Relaxed point defects in InScO6Sr4Se2Cu2 (P21/m)

Each is one defect in a periodic cell, named by the atoms that it adds and removes. Nearby atoms may have rearranged, and its site needn't be the most stable one. Unless it was free, the lattice is the bulk crystal's, which may come from another functional.

In in place of one O atom (Cu16In9O47Sc8Se16Sr32, charge -2, atomic moments summing to 0.5 μB), relaxed in r2SCAN:
128
Lattice="-11.6433 0 -0.0062 -5.8217 11.5784 -0.0031 0.0192 0 -15.7308" pbc="T T T"
Cu -4.244 0.003 -15.723
Cu -7.313 0.071 -15.726
Cu -12.987 2.894 -15.734
Cu -13.112 5.778 -15.731
Cu -7.165 8.679 -15.727
Cu -4.411 8.803 -15.717
Se -11.575 7.194 -14.378
Se -11.579 1.425 -14.316
Se -5.746 1.416 -14.254
Se -8.679 4.298 -14.314
Se -2.825 4.265 -14.268
Se -5.748 7.214 -14.291
Se -14.501 10.147 -14.277
Se -8.649 10.121 -14.291
Sr -5.754 4.253 -12.871
Sr -14.433 7.203 -12.915
Sr -11.585 10.139 -12.89
Sr -8.67 7.2 -12.838
Sr -8.811 1.445 -12.724
Sr -2.733 1.401 -12.676
Sr -11.545 4.203 -12.723
Sr -5.841 10.236 -12.749
O -10.112 8.684 -11.588
O -4.224 5.692 -11.512
O -7.218 5.701 -11.413
O -13.013 5.76 -11.361
O -15.91 8.639 -11.45
O -13.048 8.716 -11.404
O -7.242 2.888 -11.326
O -10.147 11.54 -11.319
O -13.035 2.89 -11.199
O -10.07 2.9 -11.154
O -10.095 5.765 -11.179
In -5.716 7.107 -11.181
O -15.994 11.512 -11.193
O -13.113 11.556 -11.247
O -4.278 2.894 -11.148
O -7.237 8.642 -11.146
O -7.288 11.521 -11.103
In -5.782 1.423 -11.005
Sc -2.81 4.337 -10.958
In -11.553 7.281 -11.019
Sc -14.5 10.106 -11.008
Sc -8.653 4.344 -10.883
Sc -8.78 10.085 -10.847
In -11.609 1.392 -10.231
Sr -5.455 9.576 -9.473
Sr -11.672 4.617 -9.28
Sr -8.472 1.583 -9.228
Sr -5.747 4.41 -9.218
Sr -14.459 7.172 -9.242
Sr -11.793 10.083 -9.236
Sr -3.149 1.575 -9.125
O -5.487 6.935 -9.052
Sr -8.414 7.377 -9.087
O -2.781 4.512 -8.966
O -9.437 9.751 -9.035
O -14.525 9.858 -9.009
O -5.884 1.392 -8.881
O -8.376 4.313 -8.923
O -11.875 7.198 -8.94
O -7.039 8.988 -7.765
In -6.849 11.18 -7.518
O -3.411 2.082 -6.851
O -11.478 4.503 -6.864
O -8.71 1.683 -6.794
O -5.835 4.431 -6.809
O -14.578 7.332 -6.786
O -11.861 9.885 -6.842
O -9.066 7.027 -6.708
Sr -11.696 7.195 -6.568
Sr -5.794 7.26 -6.579
Sr -9.205 9.647 -6.648
Sr -14.417 10.042 -6.558
Sr -5.821 1.651 -6.491
Sr -11.248 2 -6.543
Sr -2.938 4.446 -6.525
Sr -8.598 4.458 -6.527
In -5.888 10.354 -5.065
Sc -2.89 1.494 -5.002
Sc -8.693 1.518 -4.787
Sc -14.592 7.328 -4.797
In -11.69 10.164 -4.753
O -4.367 0.072 -4.683
O -13.074 2.954 -4.684
In -5.775 4.395 -4.698
In -11.613 4.477 -4.725
Sc -8.772 7.237 -4.736
O -16.045 8.775 -4.56
O -7.297 0.079 -4.499
O -10.106 3.004 -4.488
O -7.301 5.847 -4.467
O -13.133 5.901 -4.5
O -7.352 8.726 -4.522
O -10.145 0.171 -4.365
O -7.238 2.919 -4.413
O -4.34 5.886 -4.411
O -13.197 8.743 -4.359
O -10.231 8.682 -4.43
O -4.293 2.917 -4.301
O -1.52 0.166 -4.176
O -10.176 5.875 -4.19
Sr -5.85 7.403 -2.986
Sr -8.716 10.211 -2.995
Sr -11.655 1.515 -2.934
Sr -5.762 1.485 -2.925
Sr -8.697 4.386 -2.865
Sr -2.886 4.38 -2.925
Sr -11.688 7.326 -2.861
Sr -14.653 10.221 -2.949
Se -8.711 1.518 -1.457
Se -11.659 4.383 -1.483
Se -11.641 10.238 -1.458
Se -2.922 1.518 -1.436
Se -5.819 4.42 -1.416
Se -14.579 7.306 -1.417
Se -8.721 7.325 -1.447
Se -5.832 10.205 -1.433
Cu -10.107 0.002 -0.01
Cu -1.51 0.075 -0.005
Cu -7.156 2.816 -0.005
Cu -10.226 2.94 -0.007
Cu -4.369 2.897 -0.003
Cu -4.232 5.72 -0.004
Cu -10.08 5.752 -0.018
Cu -7.318 5.873 -0.005
Cu -13.05 8.755 -0.015
Cu -10.215 8.777 -0.012

In in place of one O atom (Cu16In9O47Sc8Se16Sr32, charge -4, atomic moments summing to 0.4 μB), loosely relaxed in r2SCAN:
128
Lattice="-11.6433 0 -0.0062 -5.8217 11.5784 -0.0031 0.0192 0 -15.7308" pbc="T T T"
Cu -12.986 3.045 -15.736
Cu -10.197 2.97 -15.727
Cu -7.306 5.863 -15.731
Cu -4.301 5.88 -15.727
Cu -10.21 8.632 -15.733
Cu -12.976 8.693 -15.731
Cu -7.363 11.429 -15.729
Cu -15.887 11.574 -15.736
Se -11.632 1.424 -14.414
Se -5.851 1.426 -14.363
Se -8.724 4.395 -14.287
Se -2.908 4.36 -14.34
Se -11.621 7.18 -14.257
Se -8.775 10.028 -14.296
Se -14.526 10.059 -14.317
Se -5.835 7.224 -14.237
Sr -2.939 1.464 -12.928
Sr -5.814 4.309 -12.856
Sr -8.783 1.436 -12.848
Sr -11.621 4.329 -12.794
Sr -14.514 7.217 -12.827
Sr -11.649 10.128 -12.846
Sr -5.812 10.066 -12.83
Sr -8.69 7.223 -12.692
O -7.391 11.485 -11.788
O -1.522 2.94 -11.57
O -15.952 11.476 -11.567
O -10.162 2.931 -11.453
O -4.285 5.703 -11.508
O -4.385 0.021 -11.434
O -7.321 2.891 -11.409
O -13.114 8.707 -11.385
O -10.135 8.737 -11.415
O -4.375 2.917 -11.296
O -7.245 5.69 -11.268
O -15.967 8.631 -11.292
O -10.144 5.78 -11.172
O -13.136 11.532 -11.233
O -13.081 5.783 -11.126
In -11.73 1.336 -11.008
In -5.863 1.448 -11.034
Sc -2.878 4.306 -10.964
In -5.762 7.126 -10.959
O -7.271 8.669 -11.004
Sc -8.733 4.293 -10.919
In -11.605 7.285 -10.94
Sc -14.581 10.113 -10.947
Sc -8.75 10.222 -10.948
Sr -5.711 4.309 -9.224
Sr -14.445 7.217 -9.198
Sr -11.716 10.16 -9.222
Sr -8.636 1.508 -9.101
Sr -3.277 1.553 -9.133
Sr -11.476 4.307 -9.123
O -8.775 4.036 -8.956
O -3.043 4.225 -8.978
Sr -8.839 7.591 -8.992
Sr -5.655 9.598 -9.029
O -9.292 10.287 -9.043
O -5.89 1.573 -8.924
O -5.269 6.854 -8.941
O -11.651 7.575 -8.867
O -14.534 9.962 -8.944
In -11.883 1.043 -8.44
O -7.235 8.636 -7.612
O -11.819 10.5 -6.856
O -5.975 4.289 -6.838
O -11.841 4.696 -6.768
O -9.202 6.645 -6.804
O -14.425 7.047 -6.791
Sr -8.523 10.444 -6.785
O -3.355 1.671 -6.69
O -8.422 1.39 -6.615
Sr -2.734 4.338 -6.574
Sr -5.819 6.994 -6.628
Sr -5.847 1.506 -6.517
Sr -8.656 4.269 -6.537
Sr -11.666 7.193 -6.521
Sr -14.299 10.341 -6.529
Sr -11.471 1.543 -5.736
In -5.68 10.024 -5.328
Sc -8.738 7.245 -4.983
Sc -2.95 1.522 -4.766
Sc -14.52 7.269 -4.831
In -11.565 10.21 -4.801
In -5.773 4.347 -4.74
In -11.598 4.492 -4.675
Sc -8.591 1.481 -4.627
O -13.064 8.726 -4.576
O -10.119 8.717 -4.609
O -1.44 0.102 -4.501
O -10.034 3.043 -4.48
O -7.294 5.82 -4.55
O -4.319 5.831 -4.48
O -7.244 8.654 -4.524
O -13.069 2.952 -4.413
O -7.226 0.039 -4.253
O -4.309 0.082 -4.315
O -7.202 2.905 -4.253
O -13.103 5.903 -4.259
O -15.897 8.672 -4.327
O -10.094 0.147 -4.229
O -4.304 2.943 -4.221
O -10.142 5.93 -4.207
Sr -8.574 10.136 -3.089
Sr -5.82 7.334 -3.025
Sr -2.877 4.417 -2.865
Sr -8.671 4.453 -2.893
Sr -11.601 7.37 -2.919
Sr -14.57 10.148 -2.917
Sr -5.748 1.473 -2.794
Sr -11.634 1.377 -2.692
Se -11.582 4.419 -1.483
Se -8.699 7.308 -1.481
Se -11.589 10.152 -1.451
Se -8.684 1.532 -1.41
Se -2.861 1.495 -1.394
Se -5.793 4.466 -1.427
Se -14.507 7.291 -1.435
Se -5.794 10.127 -1.399
Cu -4.431 2.918 -0.009
Cu -7.251 3.034 -0.005
Cu -13.089 5.798 -0.016
Cu -10.12 5.879 -0.007
Cu -4.419 8.601 -0.002
Cu -7.258 8.675 -0.004
Cu -13.163 11.495 -0.022
Cu -10.093 11.573 -0.01

In in place of one Se atom (Cu16In9O48Sc8Se15Sr32, charge +1), relaxed in r2SCAN:
128
Lattice="-11.6433 0 -0.0062 -5.8217 11.5784 -0.0031 0.0192 0 -15.7308" pbc="T T T"
Cu -10.61 3.017 -15.723
Cu -6.825 2.99 -15.732
Cu -10.611 5.691 -15.729
Cu -6.84 5.699 -15.726
Cu -15.915 8.717 -15.736
Cu -10.223 8.707 -15.734
Cu -7.323 11.517 -15.731
Cu -13.037 11.554 -15.733
In -8.719 4.345 -14.707
Se -11.717 1.403 -14.284
Se -5.723 1.409 -14.264
Se -2.893 4.337 -14.272
Se -11.719 7.285 -14.268
Se -5.73 7.293 -14.269
Se -14.524 10.136 -14.257
Se -8.719 10.102 -14.255
Sr -8.718 1.408 -12.828
Sr -2.887 1.442 -12.763
Sr -11.702 4.34 -12.785
Sr -5.742 4.337 -12.787
Sr -14.534 7.249 -12.76
Sr -8.718 7.285 -12.819
Sr -11.631 10.122 -12.787
Sr -5.813 10.125 -12.78
O -10.141 5.759 -11.444
O -7.3 5.763 -11.351
O -15.971 11.557 -11.388
O -10.143 2.927 -11.346
O -4.32 5.773 -11.321
O -10.153 8.7 -11.26
O -13.114 11.562 -11.278
O -10.154 11.555 -11.335
O -7.294 2.923 -11.243
O -4.322 2.911 -11.202
O -13.114 5.775 -11.195
O -15.985 8.707 -11.189
O -7.294 8.696 -11.171
O -7.281 11.559 -11.203
O -1.463 2.916 -11.091
O -13.101 8.705 -11.094
In -5.82 1.451 -10.955
In -11.608 1.454 -10.941
Sc -8.728 4.355 -10.913
In -11.611 7.224 -10.919
In -5.826 7.221 -10.94
Sc -14.548 10.147 -10.884
Sc -8.73 10.135 -10.886
Sc -2.908 4.351 -10.838
Sr -8.791 1.372 -9.192
Sr -3.02 1.356 -9.215
Sr -11.535 4.427 -9.209
Sr -5.749 4.424 -9.197
Sr -14.678 7.158 -9.214
Sr -8.792 7.173 -9.188
Sr -11.562 10.239 -9.213
Sr -5.723 10.256 -9.209
O -8.875 4.501 -8.952
O -11.352 1.261 -8.869
O -5.657 1.254 -8.869
O -3.102 4.524 -8.881
O -11.342 6.985 -8.853
O -5.675 6.988 -8.86
O -8.906 10.278 -8.921
O -14.708 10.362 -8.924
O -11.787 4.101 -6.891
O -6.116 4.102 -6.891
O -14.375 7.495 -6.855
O -11.84 9.932 -6.874
O -6.025 9.936 -6.87
O -8.57 1.616 -6.797
O -2.712 1.56 -6.838
O -8.55 7.422 -6.807
Sr -8.654 4.255 -6.552
Sr -11.703 1.537 -6.541
Sr -5.904 1.543 -6.527
Sr -2.776 4.237 -6.526
Sr -11.718 7.346 -6.542
Sr -5.899 7.344 -6.53
Sr -14.439 10.076 -6.546
Sr -8.626 10.071 -6.54
Sc -2.894 1.435 -4.869
Sc -8.718 7.244 -4.851
Sc -14.545 7.267 -4.895
Sc -8.719 1.467 -4.835
In -11.627 4.338 -4.812
In -5.838 4.341 -4.829
In -11.643 10.128 -4.792
In -5.821 10.13 -4.787
O -4.345 5.819 -4.691
O -4.338 0.009 -4.593
O -4.342 2.868 -4.577
O -13.113 5.824 -4.596
O -10.155 5.812 -4.568
O -10.16 0.031 -4.526
O -1.476 0.008 -4.473
O -7.297 5.818 -4.461
O -15.984 8.674 -4.491
O -7.296 0.034 -4.443
O -10.153 2.876 -4.447
O -1.473 2.862 -4.438
O -13.125 8.675 -4.386
O -10.158 8.655 -4.438
O -7.302 2.872 -4.339
O -7.303 8.654 -4.335
Sr -11.647 1.438 -2.95
Sr -5.803 1.443 -2.956
Sr -2.918 4.352 -3.037
Sr -11.649 7.238 -2.965
Sr -5.809 7.239 -2.954
Sr -8.734 4.349 -2.931
Sr -8.735 10.117 -2.931
Sr -14.559 10.15 -2.94
Se -11.861 4.357 -1.594
Se -5.611 4.355 -1.58
Se -2.917 1.383 -1.515
Se -14.559 7.276 -1.532
Se -11.642 10.137 -1.461
Se -5.812 10.129 -1.443
Se -8.748 7.026 -1.159
Se -8.735 1.655 -1.144
Cu -4.24 2.812 -0.005
Cu -1.589 2.819 -0.007
Cu -13.236 5.872 -0.007
Cu -4.254 5.867 -0.009
Cu -13.151 8.725 -0.015
Cu -7.262 8.703 -0.007
Cu -16.027 11.543 -0.007
Cu -10.14 11.524 -0.005

In in place of one Se atom (Cu16In9O48Sc8Se15Sr32, charge +3), loosely relaxed in r2SCAN:
128
Lattice="-11.6433 0 -0.0062 -5.8217 11.5784 -0.0031 0.0192 0 -15.7308" pbc="T T T"
Cu -4.284 2.806 -15.728
Cu -4.282 5.874 -15.727
Cu -7.2 8.773 -15.727
Cu -16.047 11.488 -15.728
Cu -10.18 11.576 -15.734
In -8.716 4.34 -14.884
Se -2.881 4.339 -14.31
Se -14.527 10.104 -14.294
Se -8.703 10.157 -14.288
Se -11.653 1.411 -14.229
Se -5.789 1.414 -14.223
Se -11.657 7.265 -14.234
Se -5.791 7.274 -14.22
Sr -8.706 1.356 -12.761
Sr -11.715 4.345 -12.766
Sr -5.732 4.338 -12.778
Sr -8.715 7.324 -12.761
Sr -2.879 1.446 -12.743
Sr -14.524 7.235 -12.749
Sr -11.636 10.124 -12.74
Sr -5.814 10.137 -12.732
O -10.132 2.929 -11.459
O -10.138 5.756 -11.437
O -7.295 2.921 -11.323
O -4.321 2.917 -11.306
O -7.299 5.759 -11.344
O -4.323 5.762 -11.307
O -15.985 8.691 -11.3
O -10.151 8.715 -11.282
O -15.97 11.547 -11.281
O -10.158 11.568 -11.297
O -1.46 2.919 -11.178
O -13.107 5.765 -11.176
O -13.097 8.69 -11.152
O -7.291 8.71 -11.142
O -13.112 11.547 -11.147
O -7.27 11.571 -11.144
In -11.599 1.472 -10.913
In -5.816 1.464 -10.938
Sc -8.73 4.341 -10.916
Sc -2.908 4.34 -10.853
In -11.605 7.216 -10.91
In -5.82 7.213 -10.94
Sc -14.556 10.104 -10.849
Sc -8.734 10.155 -10.847
Sr -8.785 1.444 -9.171
Sr -3.026 1.479 -9.182
Sr -11.538 4.339 -9.176
Sr -5.728 4.335 -9.175
Sr -14.672 7.21 -9.189
Sr -8.793 7.252 -9.171
Sr -11.549 10.141 -9.209
Sr -5.728 10.113 -9.211
O -8.886 4.339 -8.955
O -5.623 1.516 -8.86
O -11.312 1.58 -8.856
O -3.124 4.338 -8.897
O -11.318 7.124 -8.851
O -5.628 7.158 -8.863
O -14.766 10.094 -8.894
O -8.944 10.165 -8.892
O -11.861 4.345 -6.85
O -6.085 4.349 -6.853
O -11.893 10.125 -6.883
O -6.071 10.157 -6.886
O -8.516 1.46 -6.793
O -2.692 1.511 -6.802
O -14.336 7.167 -6.808
O -8.516 7.218 -6.794
Sr -8.634 4.34 -6.556
Sr -11.718 1.47 -6.543
Sr -5.904 1.46 -6.522
Sr -2.789 4.339 -6.525
Sr -11.717 7.223 -6.538
Sr -5.904 7.217 -6.526
Sr -14.448 10.105 -6.523
Sr -8.628 10.153 -6.521
Sc -8.714 1.447 -4.835
Sc -2.891 1.467 -4.84
In -11.642 4.343 -4.781
In -5.83 4.342 -4.789
Sc -14.534 7.219 -4.846
Sc -8.714 7.239 -4.836
In -11.647 10.13 -4.814
In -5.824 10.135 -4.817
O -4.338 0.026 -4.571
O -15.982 8.659 -4.58
O -10.157 0.018 -4.504
O -10.159 2.873 -4.501
O -4.344 2.883 -4.49
O -10.159 5.811 -4.504
O -4.344 5.802 -4.492
O -10.158 8.666 -4.503
O -7.297 0.023 -4.383
O -1.48 0.026 -4.424
O -7.295 2.87 -4.376
O -1.471 2.882 -4.36
O -13.115 5.803 -4.365
O -7.294 5.818 -4.374
O -13.124 8.659 -4.43
O -7.297 8.665 -4.391
Sr -11.651 1.421 -2.985
Sr -5.793 1.427 -2.979
Sr -8.736 4.344 -2.976
Sr -11.65 7.26 -2.98
Sr -5.792 7.263 -2.984
Sr -14.559 10.118 -2.961
Sr -8.735 10.145 -2.959
Sr -2.921 4.342 -2.928
Se -2.924 1.43 -1.471
Se -14.565 7.255 -1.477
Se -11.633 10.132 -1.47
Se -5.814 10.13 -1.469
Se -11.603 4.334 -1.351
Se -8.737 1.485 -1.334
Se -5.848 4.345 -1.336
Se -8.746 7.198 -1.33
Cu -10.486 2.605 -0.115
Cu -7 2.631 -0.109
Cu -10.474 6.039 -0.102
Cu -6.984 6.083 -0.119
Cu -1.453 0.004 -0.005
Cu -1.521 2.81 -0.008
Cu -13.166 5.874 -0.015
Cu -13.086 8.685 -0.014
Cu -4.37 8.681 -0.001
Cu -10.23 8.769 -0.004
Cu -13.053 11.496 -0.013

In in place of one Se atom (Cu16In9O48Sc8Se15Sr32, charge -1), relaxed in r2SCAN:
128
Lattice="-11.6433 0 -0.0062 -5.8217 11.5784 -0.0031 0.0192 0 -15.7308" pbc="T T T"
Cu -9.865 0.195 -15.681
Cu -1.738 0.2 -15.705
Cu -9.885 2.706 -15.672
Cu -1.744 2.705 -15.718
Cu -10.162 5.798 -15.73
Cu -4.34 5.797 -15.721
Cu -10.215 8.644 -15.73
In -11.65 1.445 -14.31
Se -5.816 1.445 -14.275
Se -2.907 4.33 -14.295
Se -8.656 4.36 -14.307
Se -11.647 7.228 -14.29
Se -5.794 7.244 -14.288
Se -14.492 10.131 -14.298
Se -8.738 10.112 -14.323
Sr -2.973 1.439 -12.768
Sr -5.806 4.338 -12.782
Sr -11.605 4.388 -12.796
Sr -14.529 7.235 -12.823
Sr -8.702 7.235 -12.82
Sr -11.63 10.13 -12.788
Sr -5.798 10.081 -12.794
Sr -8.64 1.449 -12.741
O -4.336 5.785 -11.366
O -15.966 8.696 -11.351
O -10.156 8.681 -11.377
In -11.646 1.447 -11.297
O -4.335 2.928 -11.286
O -13.103 5.769 -11.266
O -10.141 5.773 -11.346
O -7.281 8.704 -11.263
O -10.165 11.532 -11.294
O -10.096 2.953 -11.212
O -7.27 5.783 -11.236
O -13.094 8.692 -11.238
O -15.928 11.514 -11.22
O -7.261 2.92 -11.104
O -13.092 11.558 -11.098
O -1.499 2.954 -11
O -7.332 11.523 -11
Sc -8.705 4.378 -10.859
Sc -2.925 4.379 -10.872
In -11.623 7.219 -10.942
In -5.8 7.252 -10.933
Sc -14.533 10.094 -10.866
Sc -8.751 10.089 -10.869
In -5.777 1.444 -10.819
Sr -8.933 1.444 -9.277
Sr -11.554 4.118 -9.259
Sr -5.734 10.354 -9.253
Sr -2.843 1.458 -9.231
Sr -5.72 4.418 -9.193
Sr -14.664 7.231 -9.175
Sr -8.847 7.238 -9.171
Sr -11.549 10.047 -9.198
O -11.444 1.445 -8.981
O -8.913 4.453 -8.898
O -3.129 4.502 -8.904
O -5.581 7.107 -8.861
O -11.41 7.367 -8.867
O -8.959 9.947 -8.905
O -14.736 10.019 -8.903
O -5.444 1.453 -8.776
O -11.87 4.223 -6.891
O -6.091 4.495 -6.869
O -11.91 9.996 -6.871
O -6.058 10.267 -6.888
O -8.64 1.439 -6.845
O -2.576 1.446 -6.821
O -14.341 7.222 -6.793
O -8.528 7.238 -6.787
Sr -11.673 1.443 -6.587
Sr -5.906 1.437 -6.497
Sr -2.792 4.343 -6.534
Sr -8.638 4.371 -6.527
Sr -5.912 7.191 -6.529
Sr -11.733 7.272 -6.532
Sr -14.459 10.111 -6.53
Sr -8.619 10.128 -6.537
Sc -8.744 1.449 -4.86
Sc -2.864 1.446 -4.862
In -11.649 4.315 -4.808
In -5.827 4.367 -4.797
Sc -14.54 7.234 -4.826
Sc -8.719 7.238 -4.819
In -11.65 10.106 -4.796
In -5.829 10.16 -4.805
O -4.344 0.013 -4.686
O -4.339 2.884 -4.684
O -10.168 5.797 -4.573
O -15.985 8.681 -4.588
O -10.163 0.024 -4.498
O -7.303 0.013 -4.509
O -10.159 2.876 -4.493
O -7.299 2.882 -4.515
O -4.344 5.824 -4.509
O -10.162 8.653 -4.509
O -1.478 2.872 -4.357
O -13.116 5.795 -4.437
O -7.301 5.827 -4.373
O -13.12 8.643 -4.382
O -7.291 8.676 -4.438
O -1.481 0.021 -4.347
Sr -5.828 1.449 -3.033
Sr -11.647 1.448 -2.859
Sr -8.745 4.341 -2.935
Sr -2.908 4.344 -2.934
Sr -11.64 7.194 -2.926
Sr -5.816 7.278 -2.925
Sr -14.568 10.135 -2.943
Sr -8.729 10.126 -2.932
Se -3.127 1.446 -1.631
Se -8.558 1.457 -1.613
Se -5.811 4.378 -1.495
Se -14.566 7.233 -1.466
Se -8.746 7.238 -1.462
Se -11.639 10.097 -1.504
Se -11.63 4.275 -1.345
Se -5.797 10.204 -1.349
Cu -7.211 2.92 -0.027
Cu -4.437 2.911 -0.029
Cu -13.116 5.785 -0.012
Cu -7.242 5.838 -0.008
Cu -15.997 8.685 -0.008
Cu -13.105 8.667 -0.009
Cu -7.262 8.674 -0.016
Cu -13.032 11.562 -0.038
Cu -10.26 11.553 -0.028

In in place of one Se atom (Cu16In9O48Sc8Se15Sr32, charge -3), loosely relaxed in r2SCAN:
128
Lattice="-11.6433 0 -0.0062 -5.8217 11.5784 -0.0031 0.0192 0 -15.7308" pbc="T T T"
Cu -10.008 0.009 -15.549
Cu -1.734 0.192 -15.536
Cu -1.581 2.845 -15.535
Cu -10.073 2.893 -15.548
Se -5.826 1.465 -14.274
Se -8.584 4.421 -14.295
Se -3.004 4.435 -14.313
Se -11.611 7.133 -14.292
Se -5.813 7.334 -14.304
Se -14.374 10.034 -14.302
Se -8.82 10.056 -14.337
In -11.619 1.417 -14.249
Sr -8.68 1.446 -12.768
Sr -2.945 1.454 -12.78
Sr -11.62 4.359 -12.802
Sr -5.804 4.363 -12.787
Sr -14.525 7.234 -12.816
Sr -8.703 7.241 -12.814
Sr -11.615 10.113 -12.793
Sr -5.79 10.101 -12.811
In -11.649 1.443 -11.363
O -10.156 8.679 -11.35
O -4.341 2.935 -11.289
O -10.132 5.776 -11.305
O -4.342 5.79 -11.344
O -15.947 8.69 -11.31
O -10.162 11.535 -11.291
O -10.09 2.95 -11.156
O -13.125 5.784 -11.194
O -7.267 5.794 -11.201
O -13.08 8.687 -11.217
O -7.292 8.702 -11.219
O -15.915 11.515 -11.157
O -7.256 2.927 -11.113
O -13.08 11.55 -11.107
O -1.506 2.959 -10.972
Sc -8.701 4.373 -10.856
Sc -2.931 4.372 -10.857
In -11.62 7.208 -10.924
In -5.799 7.267 -10.919
Sc -14.519 10.096 -10.858
Sc -8.747 10.101 -10.857
O -7.336 11.529 -10.942
In -5.782 1.446 -10.846
Sr -8.93 1.452 -9.267
Sr -2.86 1.462 -9.227
Sr -11.54 4.095 -9.249
Sr -5.739 4.408 -9.196
Sr -14.658 7.228 -9.194
Sr -8.84 7.245 -9.19
Sr -11.558 10.051 -9.201
Sr -5.719 10.375 -9.247
O -11.422 1.454 -8.927
O -8.882 4.438 -8.887
O -3.163 4.464 -8.887
O -11.391 7.365 -8.852
O -14.7 10.011 -8.889
O -8.985 9.966 -8.89
O -5.473 1.458 -8.79
O -5.569 7.114 -8.847
O -11.873 4.221 -6.878
O -6.098 4.452 -6.871
O -11.917 10.042 -6.875
O -6.055 10.279 -6.876
O -8.601 1.431 -6.82
O -2.607 1.428 -6.808
O -14.314 7.184 -6.819
O -8.506 7.241 -6.815
Sr -11.684 1.44 -6.544
Sr -5.909 1.435 -6.502
Sr -2.778 4.339 -6.525
Sr -8.646 4.352 -6.519
Sr -5.91 7.197 -6.525
Sr -11.726 7.252 -6.53
Sr -14.466 10.125 -6.52
Sr -8.6 10.138 -6.53
Sc -14.538 7.227 -4.856
Sc -8.718 7.236 -4.85
Sc -8.737 1.442 -4.831
Sc -2.873 1.443 -4.837
In -11.645 4.315 -4.778
In -5.826 4.353 -4.8
In -11.647 10.11 -4.803
In -5.824 10.15 -4.776
O -4.342 0.008 -4.66
O -4.345 2.876 -4.66
O -10.162 5.803 -4.654
O -15.985 8.658 -4.676
O -10.15 0.012 -4.505
O -7.29 0.013 -4.48
O -10.154 2.869 -4.504
O -7.292 2.875 -4.488
O -13.12 5.801 -4.469
O -4.342 5.811 -4.535
O -10.166 8.651 -4.538
O -7.301 8.667 -4.485
O -1.479 0.023 -4.355
O -1.481 2.868 -4.372
O -7.303 5.817 -4.404
O -13.127 8.649 -4.415
Sr -5.836 1.444 -2.977
Sr -8.737 4.335 -2.928
Sr -2.908 4.346 -2.92
Sr -11.641 7.217 -2.949
Sr -5.818 7.25 -2.947
Sr -14.557 10.128 -2.928
Sr -8.732 10.125 -2.923
Sr -11.655 1.443 -2.787
Se -8.651 1.444 -1.569
Se -3.055 1.459 -1.612
Se -11.615 4.397 -1.566
Se -5.792 10.071 -1.573
Se -5.824 4.343 -1.493
Se -14.568 7.23 -1.481
Se -8.739 7.234 -1.493
Se -11.639 10.122 -1.485
Cu -7.263 8.793 -0.056
Cu -7.299 0.04 -0.02
Cu -4.396 0.08 -0.012
Cu -7.321 2.863 -0.023
Cu -4.355 2.881 -0.015
Cu -13.07 5.679 -0.025
Cu -10.159 5.692 -0.019
Cu -7.22 5.872 -0.016
Cu -4.465 5.873 -0.014
Cu -13.015 8.553 -0.025
Cu -10.251 8.598 -0.011
Cu -16.006 8.82 -0.017
